Relaxed structures: P42/mnm MgF2(100) on Fm-3m KCl(100)

4 cells of MgF2(100) on 3 of KCl(100), with [001] along [001]; the film is strained by +3.1% and +2.1% in the plane and −2.5% along its normal. The learned potential PET-MAD placed the film on the substrate, for up to three pairs of terminations. DFT then relaxed up to 6 Å on each side of the interface, with the rest of the substrate held and the rest of the film rigid, and the same atoms of each slab alone.

The interface (18 Cl, 64 F, 18 K and 32 Mg atoms), relaxed in r2SCAN+rVV10:
132
Lattice="4.4126 4.4126 0 -8.8252 4.4126 0 0 0 50.4" pbc="T T F"
Cl -0.002 0.002 7.34
Cl -4.415 4.414 7.34
Cl -0.002 4.414 7.34
K -2.207 2.208 7.366
K 2.205 2.208 7.366
K -2.207 6.621 7.366
Cl -2.204 2.209 10.459
Cl 2.209 2.209 10.459
K -8.818 4.418 10.458
K -4.405 4.418 10.458
K 0.007 4.418 10.458
Cl -2.204 6.622 10.459
Cl 0 0 13.583
K -2.206 2.206 13.583
K 2.206 2.206 13.583
Cl -4.413 4.413 13.583
Cl 0 4.413 13.583
K -2.206 6.619 13.583
K 0 0 16.703
Cl -2.206 2.206 16.703
Cl 2.206 2.206 16.703
K -4.413 4.413 16.703
K 0 4.413 16.703
Cl -2.206 6.619 16.703
K -2.231 2.226 19.811
Cl -4.451 4.445 19.805
Cl 0.054 4.353 19.848
K -6.614 6.607 19.811
K -2.165 6.571 19.768
Cl -4.406 8.812 19.871
Cl -2.18 6.581 22.716
Cl -2.199 2.188 22.793
K -4.399 4.386 23.008
K -4.388 8.789 22.983
K 0.034 4.368 23.125
Cl -6.554 6.541 23.848
F -5.528 3.421 25.374
F -3.435 5.514 25.374
F -0.342 2.501 25.48
F 1.896 4.74 25.48
Mg 1.419 2.979 26.179
Mg -1.929 6.328 26.286
Mg -0.918 0.904 26.386
Mg -4.077 4.063 26.461
F 1.003 1.135 27.08
F 3.263 3.395 27.08
F -2.245 4.487 27.215
F -0.089 6.643 27.216
F 0.48 3.918 27.744
F -5.097 5.082 27.732
F -2.888 7.286 27.676
F -1.786 1.771 27.827
Mg -1.299 3.528 28.625
Mg -6.873 4.645 28.566
Mg 0.87 5.697 28.625
Mg -4.66 6.859 28.566
F -6.421 6.406 29.438
F -4.214 8.611 29.437
F -3.105 3.09 29.475
F -0.873 5.27 29.502
F -0.331 2.524 29.997
F -5.864 3.634 29.954
F 1.875 4.729 29.997
F -3.648 5.849 29.954
Mg -0.786 0.772 30.853
Mg 1.42 2.979 30.853
Mg -4.096 4.082 30.853
Mg -1.89 6.288 30.853
F 0.972 1.217 31.719
F -4.544 2.32 31.719
F 3.178 3.424 31.719
F -2.337 4.527 31.719
F -1.788 1.772 32.216
F 0.418 3.979 32.216
F -5.098 5.082 32.216
F -2.892 7.288 32.216
Mg -1.339 3.53 33.087
Mg -6.854 4.633 33.087
Mg 0.868 5.736 33.087
Mg -4.648 6.839 33.087
F -3.095 3.083 33.959
F -0.888 5.289 33.959
F -6.404 6.393 33.959
F -4.198 8.599 33.959
F -0.336 2.531 34.45
F -5.852 3.634 34.45
F 1.87 4.737 34.45
F -3.646 5.84 34.45
Mg -0.786 0.772 35.323
Mg 1.42 2.979 35.323
Mg -4.096 4.082 35.323
Mg -1.89 6.288 35.323
F 0.972 1.217 36.189
F -4.544 2.32 36.189
F 3.178 3.424 36.189
F -2.337 4.527 36.189
F -1.788 1.772 36.686
F 0.418 3.979 36.686
F -5.098 5.082 36.686
F -2.892 7.288 36.686
Mg -1.339 3.53 37.557
Mg -6.854 4.633 37.557
Mg 0.868 5.736 37.557
Mg -4.648 6.839 37.557
F -3.093 3.079 38.441
F -0.887 5.285 38.441
F -6.402 6.388 38.441
F -4.196 8.594 38.441
F -0.339 2.53 38.933
F -5.855 3.634 38.933
F 1.867 4.737 38.933
F -3.648 5.84 38.933
Mg -0.789 0.774 39.811
Mg 1.417 2.98 39.811
Mg -4.098 4.083 39.811
Mg -1.892 6.289 39.811
F 0.976 1.214 40.687
F -4.539 2.317 40.687
F 3.183 3.421 40.687
F -2.333 4.524 40.687
F -1.73 1.718 41.25
F 0.476 3.924 41.25
F -5.039 5.027 41.25
F -2.833 7.234 41.25
Mg -1.387 3.58 42.1
Mg -6.903 4.683 42.1
Mg 0.819 5.786 42.1
Mg -4.696 6.889 42.1
F -2.898 2.885 43.059
F -0.691 5.091 43.059
F -6.207 6.194 43.059
F -4.001 8.401 43.059

The strained slab of P42/mnm MgF2(100) alone (64 F and 32 Mg atoms), relaxed in r2SCAN+rVV10:
96
Lattice="4.4126 4.4126 0 -8.8252 4.4126 0 0 0 30.72" pbc="T T F"
F -0.148 2.338 6.529
F -5.663 3.441 6.528
F 2.058 4.545 6.529
F -3.456 5.647 6.528
Mg -0.834 0.818 7.471
Mg 1.372 3.024 7.471
Mg -4.143 4.127 7.471
Mg -1.937 6.334 7.471
F 1.032 1.158 8.317
F -4.484 2.261 8.318
F 3.238 3.364 8.317
F -2.278 4.468 8.318
F -1.776 1.759 8.886
F 0.43 3.966 8.886
F -5.086 5.069 8.886
F -2.879 7.275 8.885
Mg -1.336 3.525 9.752
Mg -6.852 4.628 9.751
Mg 0.87 5.731 9.752
Mg -4.645 6.834 9.751
F -3.092 3.074 10.632
F -0.886 5.281 10.631
F -6.401 6.384 10.631
F -4.196 8.591 10.63
F -0.332 2.521 11.127
F -5.848 3.624 11.126
F 1.874 4.727 11.127
F -3.641 5.83 11.126
Mg -0.785 0.767 12.009
Mg 1.421 2.973 12.009
Mg -4.094 4.077 12.009
Mg -1.888 6.283 12.009
F 0.974 1.212 12.875
F -4.542 2.315 12.875
F 3.18 3.418 12.875
F -2.336 4.521 12.875
F -1.787 1.767 13.372
F 0.419 3.973 13.372
F -5.096 5.076 13.372
F -2.89 7.283 13.372
Mg -1.337 3.524 14.243
Mg -6.853 4.628 14.243
Mg 0.869 5.731 14.243
Mg -4.646 6.834 14.243
F -3.093 3.078 15.115
F -0.887 5.284 15.115
F -6.402 6.387 15.115
F -4.196 8.593 15.115
F -0.335 2.526 15.607
F -5.85 3.629 15.607
F 1.872 4.732 15.607
F -3.644 5.835 15.607
Mg -0.785 0.767 16.479
Mg 1.421 2.973 16.479
Mg -4.094 4.077 16.479
Mg -1.888 6.283 16.479
F 0.974 1.212 17.345
F -4.542 2.315 17.345
F 3.18 3.418 17.345
F -2.336 4.521 17.345
F -1.787 1.767 17.842
F 0.419 3.973 17.842
F -5.096 5.076 17.842
F -2.89 7.283 17.842
Mg -1.337 3.524 18.713
Mg -6.853 4.628 18.713
Mg 0.869 5.731 18.713
Mg -4.646 6.834 18.713
F -3.091 3.073 19.597
F -0.885 5.279 19.597
F -6.401 6.383 19.597
F -4.194 8.589 19.597
F -0.337 2.525 20.089
F -5.853 3.628 20.089
F 1.869 4.731 20.089
F -3.647 5.835 20.089
Mg -0.787 0.768 20.968
Mg 1.419 2.974 20.968
Mg -4.097 4.078 20.968
Mg -1.89 6.284 20.968
F 0.978 1.209 21.843
F -4.538 2.312 21.843
F 3.184 3.415 21.843
F -2.331 4.518 21.843
F -1.728 1.713 22.406
F 0.478 3.919 22.406
F -5.038 5.022 22.406
F -2.831 7.228 22.406
Mg -1.385 3.575 23.256
Mg -6.901 4.678 23.256
Mg 0.821 5.781 23.256
Mg -4.695 6.884 23.256
F -2.896 2.88 24.215
F -0.69 5.086 24.215
F -6.206 6.189 24.215
F -3.999 8.395 24.215
